Relaxed structures: P63/mmc Re(0001) on Fm-3m LaS(100)

15 cells of Re(0001) on 6 of LaS(100), with [11-20] along [011]; the film is strained by +4.5% and +0.5% in the plane and −1.6% along its normal. The learned potential PET-MAD placed the film on the substrate, for up to three pairs of terminations. DFT then relaxed up to 6 Å on each side of the interface, with the rest of the substrate held and the rest of the film rigid, and the same atoms of each slab alone.

The interface (La24Re90S24), relaxed in r2SCAN+rVV10:
138
Lattice="-8.2953 0 0 -4.1477 -12.443 0 0 0 35.84" pbc="T T F"
S -8.297 -12.437 6.763
S -4.149 -12.437 6.763
S -8.297 -8.29 6.763
S -4.149 -8.29 6.763
S -8.297 -4.142 6.763
S -4.149 -4.142 6.763
La -10.371 -10.363 7.01
La -6.224 -10.363 7.01
La -6.224 -6.216 7.01
La -2.076 -6.216 7.01
La -6.224 -2.068 7.01
La -2.076 -2.068 7.01
La -8.295 -12.439 9.807
La -4.148 -12.439 9.807
S -10.371 -10.365 9.816
S -6.223 -10.365 9.816
La -8.295 -8.291 9.807
La -4.148 -8.291 9.807
S -6.223 -6.217 9.816
S -2.076 -6.217 9.816
La -8.295 -4.144 9.807
La -4.148 -4.144 9.807
S -6.223 -2.069 9.816
S -2.076 -2.069 9.816
S -12.441 -12.44 12.707
S -8.288 -12.437 12.707
La -6.217 -10.367 12.696
La -6.217 -6.216 12.692
La -6.215 -2.065 12.695
La -2.071 -2.061 12.735
La -10.364 -10.371 12.764
S -8.293 -8.291 12.77
S -4.143 -8.294 12.765
La -10.365 -6.218 12.776
S -8.297 -4.138 12.756
S -4.137 -4.141 12.764
S -6.21 -6.231 15.541
S -6.213 -10.488 15.572
S -6.215 -1.989 15.572
La -8.262 -0.007 15.639
La -4.163 -0.009 15.644
La -8.252 -8.306 15.739
La -4.173 -8.306 15.739
La -8.23 -4.145 15.722
La -4.196 -4.14 15.725
S -2.066 -6.191 15.879
S -10.361 -10.308 15.962
S -2.062 -2.103 16.066
Re -6.202 -6.203 18.101
Re -6.201 -1.324 18.145
Re -6.201 -11.129 18.175
Re -9.03 -6.23 18.241
Re -3.376 -6.231 18.245
Re -11.716 -11.167 18.295
Re -8.981 -11.164 18.297
Re -10.351 -8.774 18.275
Re -2.055 -3.708 18.307
Re -3.405 -1.293 18.294
Re -0.704 -1.296 18.293
Re -7.552 -8.688 18.379
Re -4.853 -8.688 18.38
Re -7.574 -3.736 18.377
Re -4.827 -3.735 18.38
Re -10.348 -12.1 20.305
Re -7.578 -12.054 20.315
Re -4.829 -12.052 20.314
Re -10.351 -7.087 20.339
Re -7.581 -7.031 20.334
Re -4.832 -7.032 20.337
Re -8.986 -9.572 20.363
Re -6.201 -9.607 20.371
Re -3.416 -9.577 20.36
Re -8.984 -4.608 20.358
Re -6.201 -4.645 20.355
Re -3.419 -4.612 20.357
Re -7.569 -2.063 20.351
Re -4.837 -2.057 20.354
Re -2.053 -2.093 20.367
Re -11.735 -11.198 22.609
Re -8.971 -11.198 22.607
Re -6.202 -11.183 22.631
Re -10.354 -8.694 22.635
Re -7.593 -8.695 22.613
Re -4.82 -8.699 22.611
Re -8.964 -6.218 22.62
Re -6.202 -6.215 22.641
Re -3.443 -6.217 22.62
Re -7.59 -3.716 22.608
Re -4.824 -3.72 22.606
Re -2.059 -3.711 22.636
Re -6.204 -1.236 22.636
Re -3.444 -1.232 22.621
Re -0.671 -1.232 22.621
Re -10.367 -12.059 24.746
Re -7.602 -12.059 24.746
Re -4.837 -12.059 24.746
Re -8.985 -9.571 24.746
Re -6.22 -9.571 24.746
Re -3.454 -9.571 24.746
Re -10.367 -7.082 24.746
Re -7.602 -7.082 24.746
Re -4.837 -7.082 24.746
Re -8.985 -4.593 24.746
Re -6.219 -4.593 24.746
Re -3.454 -4.593 24.746
Re -7.602 -2.105 24.746
Re -4.837 -2.105 24.746
Re -2.072 -2.105 24.746
Re -11.75 -11.215 26.983
Re -8.985 -11.215 26.983
Re -6.22 -11.215 26.983
Re -10.367 -8.726 26.983
Re -7.602 -8.726 26.983
Re -4.837 -8.726 26.983
Re -8.985 -6.237 26.983
Re -6.22 -6.237 26.983
Re -3.455 -6.237 26.983
Re -7.602 -3.749 26.983
Re -4.837 -3.749 26.983
Re -2.072 -3.749 26.983
Re -6.22 -1.26 26.983
Re -3.455 -1.26 26.983
Re -0.689 -1.26 26.983
Re -10.372 -12.064 29.041
Re -7.606 -12.064 29.041
Re -4.841 -12.064 29.041
Re -8.989 -9.575 29.041
Re -6.224 -9.575 29.041
Re -3.459 -9.575 29.041
Re -10.372 -7.087 29.041
Re -7.606 -7.087 29.041
Re -4.841 -7.087 29.041
Re -8.989 -4.598 29.041
Re -6.224 -4.598 29.041
Re -3.459 -4.598 29.041
Re -7.606 -2.11 29.041
Re -4.841 -2.11 29.041
Re -2.076 -2.11 29.041

The strained slab of P63/mmc Re(0001) alone (Re90), relaxed in r2SCAN+rVV10:
90
Lattice="-8.2953 0 0 -4.1477 -12.443 0 0 0 24" pbc="T T F"
Re -11.701 -11.192 6.626
Re -8.936 -11.192 6.626
Re -6.171 -11.192 6.626
Re -10.319 -8.704 6.626
Re -7.554 -8.704 6.626
Re -4.788 -8.703 6.626
Re -8.936 -6.215 6.626
Re -6.171 -6.215 6.626
Re -3.406 -6.215 6.626
Re -7.554 -3.726 6.626
Re -4.789 -3.726 6.626
Re -2.023 -3.726 6.626
Re -6.171 -1.238 6.626
Re -3.406 -1.238 6.626
Re -0.641 -1.238 6.626
Re -10.317 -12.028 8.675
Re -7.552 -12.028 8.675
Re -4.787 -12.028 8.674
Re -8.934 -9.539 8.674
Re -6.169 -9.539 8.674
Re -3.404 -9.539 8.675
Re -10.317 -7.051 8.674
Re -7.552 -7.051 8.675
Re -4.786 -7.051 8.675
Re -8.934 -4.562 8.674
Re -6.169 -4.562 8.674
Re -3.404 -4.562 8.674
Re -7.552 -2.073 8.674
Re -4.787 -2.073 8.675
Re -2.021 -2.073 8.675
Re -11.717 -11.19 10.952
Re -8.952 -11.19 10.952
Re -6.187 -11.19 10.952
Re -10.335 -8.701 10.952
Re -7.57 -8.701 10.952
Re -4.805 -8.701 10.952
Re -8.952 -6.212 10.952
Re -6.187 -6.212 10.952
Re -3.422 -6.212 10.952
Re -7.57 -3.724 10.952
Re -4.805 -3.724 10.952
Re -2.039 -3.724 10.952
Re -6.187 -1.235 10.952
Re -3.422 -1.235 10.952
Re -0.657 -1.235 10.952
Re -10.341 -12.045 13.078
Re -7.576 -12.045 13.078
Re -4.811 -12.045 13.078
Re -8.959 -9.556 13.078
Re -6.193 -9.556 13.078
Re -3.428 -9.556 13.078
Re -10.341 -7.068 13.078
Re -7.576 -7.068 13.078
Re -4.811 -7.068 13.078
Re -8.959 -4.579 13.078
Re -6.193 -4.579 13.078
Re -3.428 -4.579 13.078
Re -7.576 -2.091 13.078
Re -4.811 -2.091 13.078
Re -2.046 -2.091 13.078
Re -11.724 -11.2 15.316
Re -8.959 -11.2 15.316
Re -6.194 -11.2 15.316
Re -10.341 -8.712 15.316
Re -7.576 -8.712 15.316
Re -4.811 -8.712 15.316
Re -8.959 -6.223 15.316
Re -6.194 -6.223 15.316
Re -3.429 -6.223 15.316
Re -7.576 -3.735 15.316
Re -4.811 -3.735 15.316
Re -2.046 -3.735 15.316
Re -6.194 -1.246 15.316
Re -3.429 -1.246 15.316
Re -0.663 -1.246 15.316
Re -10.346 -12.05 17.373
Re -7.58 -12.05 17.373
Re -4.815 -12.05 17.373
Re -8.963 -9.561 17.373
Re -6.198 -9.561 17.373
Re -3.433 -9.561 17.373
Re -10.346 -7.073 17.373
Re -7.58 -7.073 17.373
Re -4.815 -7.073 17.373
Re -8.963 -4.584 17.373
Re -6.198 -4.584 17.373
Re -3.433 -4.584 17.373
Re -7.58 -2.095 17.373
Re -4.815 -2.095 17.373
Re -2.05 -2.095 17.373
